Relaxed structures from a DFT study of interstitial C at the metastable form of the coincidence interface of Al-terminated θ-CuAl2(001) with Ta-terminated WC-type TaN(0001)

They can include metastable forms and reference structures, such as a clean host or a free molecule. Learned potentials proposed many of the starting structures, and made any amorphous part.

A slab (Al62CCu31N45Ta60), relaxed in r2SCAN with the first 48 atoms held:
199
Lattice="6.0007 6.0007 0 -12.0015 6.0007 0 0 0 35.87" pbc="T T F"
N 1.967 2.003 13.746
N -9.244 5.205 13.701
N -1.64 5.608 13.749
N 5.959 5.995 13.748
N -4.458 6.418 13.737
N -7.236 7.208 13.728
N -5.248 9.198 13.729
N -0.849 2.811 13.8
N -3.647 3.6 13.75
N 3.955 4.006 13.758
N -6.449 4.395 13.77
N 1.171 4.793 13.791
N 3.167 6.791 13.792
N 0.359 7.603 13.777
N -2.434 8.411 13.771
Ta -2.058 4.021 15.233
Ta -4.83 4.807 15.187
Ta -7.667 5.622 15.172
Ta -0.032 5.969 15.22
Ta -10.415 6.375 15.155
Ta -2.847 6.792 15.186
Ta 1.994 7.993 15.224
Ta -8.406 8.381 15.191
Ta -3.663 9.628 15.174
Ta -6.42 10.367 15.196
Ta -1.217 1.165 15.271
Ta 0.796 3.179 15.269
Ta 2.786 5.175 15.32
Ta -5.641 7.603 15.251
Ta -0.816 8.777 15.311
Cu -6.507 4.689 17.241
Cu -2.725 8.471 17.238
Cu -9.609 7.434 17.337
Cu -5.468 11.582 17.341
Cu -2.266 2.542 17.418
Cu -0.575 4.23 17.422
Al -4.4 3.554 17.631
Al -8.997 4.958 17.6
Al -4.42 6.395 17.588
Al -1.588 6.365 17.612
Al 1.157 6.792 17.597
Al -7.696 9.639 17.56
Al -7.13 7.01 17.697
Al -5.054 9.099 17.7
Al 0.059 1.906 17.804
Al 1.781 4.058 17.799
Al 3.898 6.176 17.794
Al -0.806 8.773 18.719
Ta -1.244 1.205 6.514
Ta 0.756 3.206 6.514
Ta -2.042 4.003 6.514
Ta -4.841 4.802 6.507
Ta 2.756 5.206 6.514
Ta -7.642 5.603 6.5
Ta -0.041 6.003 6.515
Ta -10.445 6.406 6.503
Ta -2.84 6.802 6.507
Ta -5.642 7.604 6.5
Ta 1.959 8.003 6.515
Ta -8.445 8.406 6.504
Ta -0.84 8.802 6.508
Ta -3.642 9.604 6.5
Ta -6.445 10.406 6.504
N 1.955 2.007 7.98
N -0.843 2.804 7.99
N -3.642 3.603 7.987
N 3.955 4.007 7.981
N -6.442 4.402 7.979
N 1.157 4.805 7.99
N -9.245 5.205 7.973
N -1.641 5.603 7.987
N 5.955 6.007 7.98
N -4.442 6.403 7.978
N 3.157 6.805 7.99
N -7.245 7.206 7.973
N 0.358 7.604 7.988
N -2.441 8.404 7.979
N -5.245 9.206 7.974
Ta -1.239 1.2 9.416
Ta 0.762 3.2 9.416
Ta -2.037 3.998 9.415
Ta -4.837 4.797 9.405
Ta 2.762 5.2 9.417
Ta -7.637 5.598 9.396
Ta -0.036 5.998 9.416
Ta -10.44 6.4 9.399
Ta -2.836 6.798 9.405
Ta -5.638 7.599 9.397
Ta 1.964 7.998 9.416
Ta -8.439 8.401 9.401
Ta -0.836 8.798 9.409
Ta -3.637 9.599 9.396
Ta -6.439 10.401 9.402
N -9.241 5.202 10.846
N 1.957 2.007 10.859
N -0.841 2.802 10.879
N -3.64 3.599 10.87
N 3.957 4.005 10.863
N -6.441 4.398 10.861
N 1.161 4.802 10.88
N -1.638 5.602 10.87
N 5.955 6.005 10.86
N -4.441 6.402 10.858
N 3.16 6.801 10.881
N -7.241 7.203 10.851
N 0.36 7.602 10.875
N -2.436 8.402 10.861
N -5.242 9.202 10.851
Ta -1.239 1.201 12.337
Ta 0.761 3.2 12.336
Ta -2.037 3.999 12.325
Ta -4.84 4.798 12.311
Ta 2.763 5.199 12.34
Ta -7.637 5.597 12.295
Ta -0.035 6 12.329
Ta -10.441 6.402 12.293
Ta -2.837 6.801 12.311
Ta -5.639 7.6 12.303
Ta 1.962 7.997 12.33
Ta -8.439 8.402 12.305
Ta -0.837 8.799 12.333
Ta -3.636 9.598 12.295
Ta -6.441 10.401 12.306
Cu -3.45 1.903 19.334
Cu -8.829 8.34 19.334
Cu -6.382 10.78 19.316
Cu 0.034 5.409 19.354
Cu -3.214 7.894 19.447
Cu -5.947 5.189 19.453
Al -1.916 3.865 19.817
Al -10.263 6.225 19.898
Al -1.147 1.07 20.35
Al 0.889 3.117 20.379
Al -8.308 4.279 20.62
Al -5.148 9.052 20.631
Al -5.166 3.094 20.747
Al 3.763 4.207 20.73
Al -3.885 5.844 20.728
Al 1.913 6.047 20.737
Al -7.071 7.122 20.655
Al -1.116 7.152 20.769
Cu -3.065 2.17 21.673
Cu -0.19 5.061 21.713
Cu -9.17 8.043 21.68
Cu -6.066 11.164 21.657
Cu -6.137 5.113 21.841
Cu -3.159 8.115 21.823
Al 0.83 1.165 22.877
Al -1.07 3.062 22.923
Al 1.867 4.127 22.928
Al 3.864 6.103 22.903
Al 0.776 7.189 22.949
Al -7.054 9.041 22.914
Al -4.079 4.186 23.022
Al -8.184 6.054 23.008
Al -2.218 6.061 23.032
Al -5.163 7.119 23.006
Al -1.153 9.112 22.998
Al -4.065 10.186 22.96
Cu -3.123 2.111 24.071
Cu -0.162 5.12 24.15
Cu -9.138 8.113 24.1
Cu -6.13 11.133 24.075
Cu -6.159 5.097 24.284
Cu -3.175 8.116 24.26
Al -5.16 3.03 25.232
Al 3.798 4.167 25.165
Al -10.074 6.074 25.232
Al 1.884 6.074 25.194
Al -1.131 7.166 25.244
Al -5.208 9.088 25.229
Al -1.095 1.176 25.276
Al 0.788 3.065 25.269
Al -2.222 4.168 25.259
Al -7.105 7.15 25.348
Al -8.231 4.13 25.468
Al -4.146 6.067 25.46
Cu -3.224 2.064 26.534
Cu -6.213 11.056 26.524
Cu -9.127 8.228 26.602
Cu -6.196 4.944 26.748
Cu -0.108 5.194 26.726
Cu -3.158 8.107 26.756
Al 0.813 1.078 27.529
Al 0.103 7.742 27.469
Al -1.275 3.126 27.621
Al -2.322 5.872 27.569
Al -8.275 6.167 27.56
Al -6.236 8.574 27.646
Al -4.186 10.373 27.643
Cu 4.392 6.662 27.736
Al 1.319 3.596 27.942
Al -4.09 3.868 27.918
Al 3.869 4.257 27.929
Al 2.037 6.122 27.944
Al -4.851 6.422 28.14
C -5.915 3.49 28.38
Al -1.796 9.625 28.457
Al -3.93 8.403 29.392

A slab (Al62CCu31N45Ta60), relaxed in r2SCAN with the first 48 atoms held:
199
Lattice="6.0007 6.0007 0 -12.0015 6.0007 0 0 0 35.87" pbc="T T F"
N 1.967 2.003 13.746
N -9.244 5.205 13.701
N -1.64 5.608 13.749
N 5.959 5.995 13.748
N -4.458 6.418 13.737
N -7.236 7.208 13.728
N -5.248 9.198 13.729
N -0.849 2.811 13.8
N -3.647 3.6 13.75
N 3.955 4.006 13.758
N -6.449 4.395 13.77
N 1.171 4.793 13.791
N 3.167 6.791 13.792
N 0.359 7.603 13.777
N -2.434 8.411 13.771
Ta -2.058 4.021 15.233
Ta -4.83 4.807 15.187
Ta -7.667 5.622 15.172
Ta -0.032 5.969 15.22
Ta -10.415 6.375 15.155
Ta -2.847 6.792 15.186
Ta 1.994 7.993 15.224
Ta -8.406 8.381 15.191
Ta -3.663 9.628 15.174
Ta -6.42 10.367 15.196
Ta -1.217 1.165 15.271
Ta 0.796 3.179 15.269
Ta 2.786 5.175 15.32
Ta -5.641 7.603 15.251
Ta -0.816 8.777 15.311
Cu -6.507 4.689 17.241
Cu -2.725 8.471 17.238
Cu -9.609 7.434 17.337
Cu -5.468 11.582 17.341
Cu -2.266 2.542 17.418
Cu -0.575 4.23 17.422
Al -4.4 3.554 17.631
Al -8.997 4.958 17.6
Al -4.42 6.395 17.588
Al -1.588 6.365 17.612
Al 1.157 6.792 17.597
Al -7.696 9.639 17.56
Al -7.13 7.01 17.697
Al -5.054 9.099 17.7
Al 0.059 1.906 17.804
Al 1.781 4.058 17.799
Al 3.898 6.176 17.794
Al -0.806 8.773 18.719
Ta -1.244 1.205 6.514
Ta 0.756 3.206 6.514
Ta -2.042 4.003 6.514
Ta -4.841 4.802 6.507
Ta 2.757 5.206 6.515
Ta -7.642 5.603 6.5
Ta -0.041 6.003 6.515
Ta -10.445 6.406 6.503
Ta -2.84 6.802 6.507
Ta -5.642 7.604 6.5
Ta 1.959 8.003 6.515
Ta -8.445 8.406 6.504
Ta -0.84 8.802 6.508
Ta -3.642 9.604 6.5
Ta -6.445 10.406 6.504
N 1.955 2.007 7.98
N -0.843 2.805 7.99
N -3.642 3.602 7.987
N 3.955 4.007 7.981
N -6.442 4.402 7.979
N 1.157 4.805 7.99
N -9.245 5.205 7.973
N -1.641 5.603 7.987
N 5.955 6.007 7.98
N -4.442 6.403 7.978
N 3.157 6.805 7.991
N -7.245 7.206 7.973
N 0.358 7.604 7.988
N -2.441 8.404 7.979
N -5.245 9.206 7.974
Ta -1.239 1.199 9.416
Ta 0.762 3.2 9.416
Ta -2.037 3.998 9.415
Ta -4.837 4.797 9.406
Ta 2.762 5.2 9.417
Ta -7.637 5.598 9.396
Ta -0.036 5.998 9.416
Ta -10.44 6.4 9.399
Ta -2.836 6.798 9.406
Ta -5.637 7.599 9.397
Ta 1.964 7.998 9.416
Ta -8.439 8.401 9.401
Ta -0.836 8.798 9.41
Ta -3.637 9.599 9.396
Ta -6.439 10.401 9.402
N -9.241 5.201 10.846
N 1.957 2.006 10.859
N -0.841 2.802 10.879
N -3.64 3.599 10.87
N 3.957 4.005 10.863
N -6.441 4.398 10.861
N 1.161 4.802 10.88
N -1.638 5.602 10.87
N 5.956 6.005 10.86
N -4.441 6.402 10.858
N 3.16 6.801 10.881
N -7.24 7.203 10.851
N 0.36 7.602 10.875
N -2.436 8.402 10.861
N -5.242 9.202 10.851
Ta -1.239 1.201 12.338
Ta 0.761 3.2 12.337
Ta -2.037 3.999 12.325
Ta -4.84 4.798 12.311
Ta 2.763 5.199 12.34
Ta -7.637 5.597 12.295
Ta -0.035 6 12.329
Ta -10.441 6.402 12.294
Ta -2.837 6.801 12.311
Ta -5.639 7.6 12.303
Ta 1.962 7.997 12.33
Ta -8.439 8.402 12.305
Ta -0.837 8.799 12.333
Ta -3.636 9.598 12.295
Ta -6.44 10.4 12.306
Cu 0.035 5.412 19.347
Cu -8.826 8.35 19.314
Cu -6.386 10.786 19.32
Cu -3.437 1.901 19.366
Cu -5.918 5.181 19.435
Cu -3.213 7.892 19.441
Al -1.922 3.867 19.834
Al -10.274 6.233 19.887
Al -1.167 1.067 20.391
Al 0.886 3.111 20.367
Al -8.318 4.275 20.588
Al -7.089 7.117 20.617
Al -5.147 9.059 20.62
Al 3.753 4.212 20.729
Al -3.868 5.824 20.718
Al -5.171 3.076 20.763
Al 1.886 6.038 20.756
Al -1.119 7.139 20.766
Cu -9.2 8.029 21.649
Cu -0.239 5.012 21.69
Cu -6.073 11.152 21.676
Cu -3.123 2.117 21.762
Cu -6.153 5.119 21.789
Cu -3.164 8.115 21.808
Al 0.801 1.16 22.886
Al 1.848 4.119 22.893
Al 3.85 6.096 22.944
Al -7.081 9.055 22.882
Al -1.131 3.009 22.964
Al -2.26 6.022 23.012
Al -8.221 6.071 22.961
Al 0.781 7.143 23.02
Al -5.194 7.151 22.961
Al -1.134 9.101 22.964
Al -4.1 10.181 22.989
Al -4.133 4.127 23.074
Cu -0.185 5.087 24.087
Cu -9.193 8.123 24.092
Cu -6.129 11.15 24.137
Cu -3.199 2.05 24.224
Cu -6.167 5.141 24.189
Cu -3.172 8.134 24.214
Al 3.782 4.189 25.02
Al -1.14 7.142 25.229
Al -7.13 7.24 25.227
Al 0.741 3.08 25.294
Al -2.314 4.126 25.279
Al -8.242 4.256 25.318
Al -10.144 6.158 25.309
Al -5.185 9.124 25.349
Al -1.18 1.146 25.433
Al -5.294 3.059 25.359
Al -4.123 6.129 25.398
Al 1.821 6.003 25.498
Cu -0.357 5.121 26.486
Cu -6.184 5.202 26.616
Cu -3.096 8.213 26.637
Cu -9.183 8.432 26.685
Cu -6.162 11.151 26.689
Cu -3.383 2.091 26.761
Al 3.552 4.803 27.507
Al -8.292 6.298 27.514
Al -6.799 8.758 27.47
Al 0.824 1.327 27.6
Al -4.117 4.291 27.581
Al 0.222 7.33 27.624
Al -1.414 3.3 27.743
Al -2.249 6.099 27.733
Al -4.129 10.342 27.711
Al -5.038 6.918 27.926
Al -1.46 9.727 27.896
Cu -1.507 0.918 27.994
Al 1.164 4.075 28.008
C -1.551 7.854 28.397
Al 2.276 6.548 28.951
Al -3.28 8.265 29.28

A slab (Al62CCu31N45Ta60), relaxed in r2SCAN with the first 48 atoms held:
199
Lattice="6.0007 6.0007 0 -12.0015 6.0007 0 0 0 35.87" pbc="T T F"
N 1.967 2.003 13.746
N -9.244 5.205 13.701
N -1.64 5.608 13.749
N 5.959 5.995 13.748
N -4.458 6.418 13.737
N -7.236 7.208 13.728
N -5.248 9.198 13.729
N -0.849 2.811 13.8
N -3.647 3.6 13.75
N 3.955 4.006 13.758
N -6.449 4.395 13.77
N 1.171 4.793 13.791
N 3.167 6.791 13.792
N 0.359 7.603 13.777
N -2.434 8.411 13.771
Ta -2.058 4.021 15.233
Ta -4.83 4.807 15.187
Ta -7.667 5.622 15.172
Ta -0.032 5.969 15.22
Ta -10.415 6.375 15.155
Ta -2.847 6.792 15.186
Ta 1.994 7.993 15.224
Ta -8.406 8.381 15.191
Ta -3.663 9.628 15.174
Ta -6.42 10.367 15.196
Ta -1.217 1.165 15.271
Ta 0.796 3.179 15.269
Ta 2.786 5.175 15.32
Ta -5.641 7.603 15.251
Ta -0.816 8.777 15.311
Cu -6.507 4.689 17.241
Cu -2.725 8.471 17.238
Cu -9.609 7.434 17.337
Cu -5.468 11.582 17.341
Cu -2.266 2.542 17.418
Cu -0.575 4.23 17.422
Al -4.4 3.554 17.631
Al -8.997 4.958 17.6
Al -4.42 6.395 17.588
Al -1.588 6.365 17.612
Al 1.157 6.792 17.597
Al -7.696 9.639 17.56
Al -7.13 7.01 17.697
Al -5.054 9.099 17.7
Al 0.059 1.906 17.804
Al 1.781 4.058 17.799
Al 3.898 6.176 17.794
Al -0.806 8.773 18.719
Ta -1.244 1.205 6.514
Ta 0.756 3.206 6.514
Ta -2.042 4.003 6.514
Ta -4.841 4.802 6.507
Ta 2.757 5.206 6.514
Ta -7.642 5.603 6.5
Ta -0.041 6.003 6.515
Ta -10.445 6.406 6.503
Ta -2.84 6.802 6.507
Ta -5.642 7.604 6.5
Ta 1.959 8.003 6.515
Ta -8.445 8.406 6.504
Ta -0.84 8.802 6.508
Ta -3.642 9.604 6.5
Ta -6.445 10.406 6.504
N 1.955 2.007 7.98
N -0.843 2.805 7.99
N -3.642 3.603 7.987
N 3.955 4.007 7.981
N -6.442 4.402 7.979
N 1.157 4.805 7.99
N -9.245 5.205 7.973
N -1.641 5.603 7.987
N 5.955 6.007 7.98
N -4.442 6.403 7.978
N 3.157 6.805 7.99
N -7.245 7.206 7.973
N 0.359 7.604 7.988
N -2.441 8.404 7.979
N -5.245 9.206 7.974
Ta -1.239 1.2 9.416
Ta 0.762 3.2 9.415
Ta -2.037 3.998 9.415
Ta -4.837 4.797 9.405
Ta 2.762 5.2 9.417
Ta -7.637 5.598 9.396
Ta -0.036 5.998 9.416
Ta -10.44 6.4 9.399
Ta -2.836 6.798 9.405
Ta -5.637 7.599 9.397
Ta 1.964 7.998 9.416
Ta -8.439 8.401 9.401
Ta -0.836 8.798 9.409
Ta -3.637 9.599 9.396
Ta -6.439 10.401 9.402
N -9.241 5.202 10.846
N 1.957 2.007 10.859
N -0.841 2.802 10.879
N -3.64 3.599 10.87
N 3.957 4.005 10.863
N -6.441 4.398 10.861
N 1.161 4.802 10.88
N -1.638 5.602 10.87
N 5.956 6.005 10.86
N -4.441 6.402 10.858
N 3.16 6.801 10.881
N -7.241 7.203 10.851
N 0.36 7.602 10.875
N -2.436 8.402 10.861
N -5.242 9.202 10.851
Ta -1.239 1.201 12.337
Ta 0.761 3.2 12.336
Ta -2.037 3.999 12.325
Ta -4.84 4.798 12.311
Ta 2.763 5.2 12.34
Ta -7.637 5.597 12.295
Ta -0.035 6 12.329
Ta -10.441 6.402 12.293
Ta -2.836 6.801 12.31
Ta -5.639 7.6 12.303
Ta 1.962 7.997 12.33
Ta -8.439 8.402 12.305
Ta -0.837 8.799 12.333
Ta -3.636 9.598 12.295
Ta -6.441 10.401 12.306
Cu -3.442 1.906 19.336
Cu -8.831 8.351 19.33
Cu -6.381 10.771 19.316
Cu -5.911 5.191 19.433
Cu 0.039 5.397 19.354
Cu -3.208 7.9 19.448
Al -1.919 3.873 19.841
Al -10.261 6.233 19.887
Al -1.153 1.066 20.355
Al 0.889 3.118 20.386
Al -8.302 4.279 20.598
Al -7.079 7.122 20.626
Al -5.147 9.04 20.635
Al -5.16 3.087 20.742
Al 3.757 4.22 20.73
Al -3.853 5.834 20.721
Al 1.909 6.049 20.734
Al -1.113 7.135 20.752
Cu -3.073 2.152 21.687
Cu -0.184 5.058 21.72
Cu -9.176 8.052 21.679
Cu -6.052 11.168 21.652
Cu -6.134 5.115 21.794
Cu -3.138 8.114 21.823
Al 0.837 1.165 22.895
Al -1.07 3.046 22.91
Al 1.882 4.124 22.942
Al 3.868 6.093 22.914
Al -7.064 9.061 22.899
Al -4.057 10.189 22.943
Al -4.074 4.168 23.017
Al -2.198 6.049 23.036
Al -8.185 6.057 22.967
Al -5.156 7.132 22.952
Al 0.788 7.171 22.968
Al -1.124 9.108 22.991
Cu -3.122 2.103 24.096
Cu -9.123 8.117 24.117
Cu -6.117 11.132 24.075
Cu -6.139 5.117 24.206
Cu -0.149 5.096 24.153
Cu -3.136 8.112 24.247
Al 3.834 4.174 25.199
Al -10.058 6.057 25.232
Al 1.895 6.061 25.212
Al -7.07 7.197 25.215
Al -5.165 9.121 25.19
Al -1.061 1.148 25.291
Al -5.199 3.044 25.253
Al 0.815 3.046 25.297
Al -2.186 4.134 25.273
Al -1.114 7.115 25.329
Al -8.165 4.142 25.436
Al -4.066 6.04 25.376
Cu -3.199 2.012 26.572
Cu -6.115 11.002 26.562
Cu -0.018 5.129 26.705
Cu -6.132 5.247 26.656
Cu -3.14 8.067 26.684
Cu -9.046 8.198 26.652
Al -4.053 4.015 27.538
Al -8.332 6.054 27.51
Al 0.254 7.661 27.528
Al -6.36 8.449 27.485
Al 0.923 0.973 27.599
Al -1.171 3.042 27.575
Cu 4.475 6.616 27.744
Al -2.064 5.876 27.765
Al -4.121 10.148 27.762
Al 1.383 3.541 27.981
Al 3.942 4.236 27.984
Al 2.128 6.054 27.988
Al -7.301 3.659 28.072
Al -4.628 6.438 28.084
C -4.596 8.337 28.434
Al -2.817 7.994 29.299

A slab (Al62Cu31N45Ta60), relaxed in r2SCAN with the first 48 atoms held:
198
Lattice="6.0007 6.0007 0 -12.0015 6.0007 0 0 0 35.87" pbc="T T F"
N 1.967 2.003 13.746
N -9.244 5.205 13.701
N -1.64 5.608 13.749
N 5.959 5.995 13.748
N -4.458 6.418 13.737
N -7.236 7.208 13.728
N -5.248 9.198 13.729
N -0.849 2.811 13.8
N -3.647 3.6 13.75
N 3.955 4.006 13.758
N -6.449 4.395 13.77
N 1.171 4.793 13.791
N 3.167 6.791 13.792
N 0.359 7.603 13.777
N -2.434 8.411 13.771
Ta -2.058 4.021 15.233
Ta -4.83 4.807 15.187
Ta -7.667 5.622 15.172
Ta -0.032 5.969 15.22
Ta -10.415 6.375 15.155
Ta -2.847 6.792 15.186
Ta 1.994 7.993 15.224
Ta -8.406 8.381 15.191
Ta -3.663 9.628 15.174
Ta -6.42 10.367 15.196
Ta -1.217 1.165 15.271
Ta 0.796 3.179 15.269
Ta 2.786 5.175 15.32
Ta -5.641 7.603 15.251
Ta -0.816 8.777 15.311
Cu -6.507 4.689 17.241
Cu -2.725 8.471 17.238
Cu -9.609 7.434 17.337
Cu -5.468 11.582 17.341
Cu -2.266 2.542 17.418
Cu -0.575 4.23 17.422
Al -4.4 3.554 17.631
Al -8.997 4.958 17.6
Al -4.42 6.395 17.588
Al -1.588 6.365 17.612
Al 1.157 6.792 17.597
Al -7.696 9.639 17.56
Al -7.13 7.01 17.697
Al -5.054 9.099 17.7
Al 0.059 1.906 17.804
Al 1.781 4.058 17.799
Al 3.898 6.176 17.794
Al -0.806 8.773 18.719
Ta -1.244 1.205 6.514
Ta 0.756 3.206 6.514
Ta -2.041 4.003 6.514
Ta -4.84 4.801 6.507
Ta 2.756 5.206 6.515
Ta -7.642 5.603 6.5
Ta -0.041 6.003 6.515
Ta -10.445 6.406 6.503
Ta -2.84 6.802 6.507
Ta -5.642 7.604 6.5
Ta 1.959 8.003 6.515
Ta -8.445 8.406 6.504
Ta -0.84 8.802 6.508
Ta -3.642 9.604 6.5
Ta -6.445 10.406 6.504
N 1.955 2.007 7.98
N -0.843 2.805 7.99
N -3.642 3.602 7.987
N 3.955 4.007 7.981
N -6.443 4.402 7.979
N 1.157 4.805 7.99
N -9.245 5.205 7.973
N -1.641 5.603 7.987
N 5.955 6.007 7.98
N -4.442 6.403 7.979
N 3.157 6.805 7.991
N -7.245 7.206 7.973
N 0.358 7.604 7.988
N -2.441 8.404 7.979
N -5.244 9.206 7.974
Ta -1.239 1.199 9.416
Ta 0.762 3.2 9.416
Ta -2.037 3.998 9.415
Ta -4.837 4.797 9.406
Ta 2.762 5.2 9.417
Ta -7.638 5.598 9.396
Ta -0.036 5.998 9.416
Ta -10.44 6.401 9.398
Ta -2.836 6.798 9.406
Ta -5.638 7.599 9.397
Ta 1.964 7.998 9.416
Ta -8.439 8.401 9.401
Ta -0.836 8.798 9.41
Ta -3.637 9.599 9.396
Ta -6.439 10.401 9.402
N -9.241 5.202 10.846
N 1.957 2.007 10.859
N -0.841 2.802 10.879
N -3.64 3.599 10.87
N 3.957 4.005 10.863
N -6.441 4.397 10.861
N 1.161 4.802 10.88
N -1.638 5.601 10.87
N 5.955 6.005 10.86
N -4.441 6.402 10.858
N 3.16 6.801 10.881
N -7.241 7.203 10.851
N 0.36 7.602 10.875
N -2.436 8.402 10.862
N -5.242 9.202 10.852
Ta -1.239 1.201 12.338
Ta 0.761 3.2 12.336
Ta -2.037 3.999 12.325
Ta -4.84 4.798 12.311
Ta 2.763 5.2 12.34
Ta -7.637 5.597 12.295
Ta -0.035 6 12.329
Ta -10.441 6.402 12.293
Ta -2.837 6.801 12.311
Ta -5.639 7.6 12.303
Ta 1.962 7.997 12.33
Ta -8.439 8.402 12.305
Ta -0.837 8.799 12.333
Ta -3.636 9.598 12.295
Ta -6.441 10.401 12.306
Cu -3.441 1.901 19.334
Cu -8.819 8.333 19.333
Cu -6.384 10.775 19.312
Cu -5.937 5.185 19.446
Cu 0.029 5.398 19.354
Cu -3.205 7.895 19.445
Al -1.935 3.88 19.852
Al -10.264 6.223 19.893
Al -1.145 1.066 20.355
Al 0.886 3.114 20.381
Al -8.299 4.274 20.606
Al -5.142 9.05 20.623
Al -5.157 3.086 20.741
Al 3.76 4.207 20.724
Al -3.873 5.842 20.712
Al 1.911 6.042 20.726
Al -7.066 7.114 20.652
Al -1.116 7.139 20.757
Cu -3.07 2.148 21.678
Cu -0.178 5.062 21.72
Cu -9.178 8.04 21.673
Cu -6.06 11.157 21.65
Cu -6.133 5.101 21.825
Cu -3.148 8.107 21.817
Al 0.825 1.161 22.881
Al -1.072 3.05 22.893
Al 1.88 4.125 22.932
Al 3.863 6.084 22.909
Al -7.064 9.036 22.898
Al -4.058 10.194 22.935
Al -4.061 4.173 23.006
Al -8.176 6.049 22.999
Al -2.198 6.054 23.03
Al -5.17 7.104 22.986
Al 0.796 7.159 22.969
Al -1.132 9.094 23.009
Cu -3.109 2.089 24.089
Cu -9.139 8.108 24.094
Cu -6.12 11.13 24.066
Cu -0.148 5.112 24.158
Cu -3.162 8.107 24.229
Cu -6.145 5.097 24.279
Al -5.245 9.081 25.147
Al -5.15 3.006 25.192
Al 3.829 4.14 25.187
Al -2.166 4.157 25.231
Al 1.894 6.049 25.238
Al -10.057 6.07 25.245
Al -1.066 1.147 25.272
Al 0.802 3.052 25.267
Al -7.129 7.14 25.306
Al -1.134 7.147 25.321
Al -8.222 4.125 25.441
Al -4.113 6.035 25.419
Cu -6.14 11.017 26.528
Cu -3.202 2.02 26.591
Cu -3.431 8.122 26.636
Cu -9.09 8.17 26.62
Cu -0.094 5.198 26.746
Cu -6.122 4.81 26.777
Al -1.133 3.01 27.513
Al -3.74 4.164 27.456
Al 0.333 7.827 27.503
Al 0.896 1.002 27.586
Al -8.128 6.077 27.592
Al -6.129 8.528 27.596
Cu 4.45 6.591 27.723
Al -4.118 10.374 27.718
Al -2.155 6.327 27.786
Al 1.379 3.578 27.931
Al 3.953 4.192 27.938
Al 2.104 6.077 28.018
Al -1.687 9.323 28.116
Al -4.871 6.337 28.22
Al -3.76 8.319 29.364
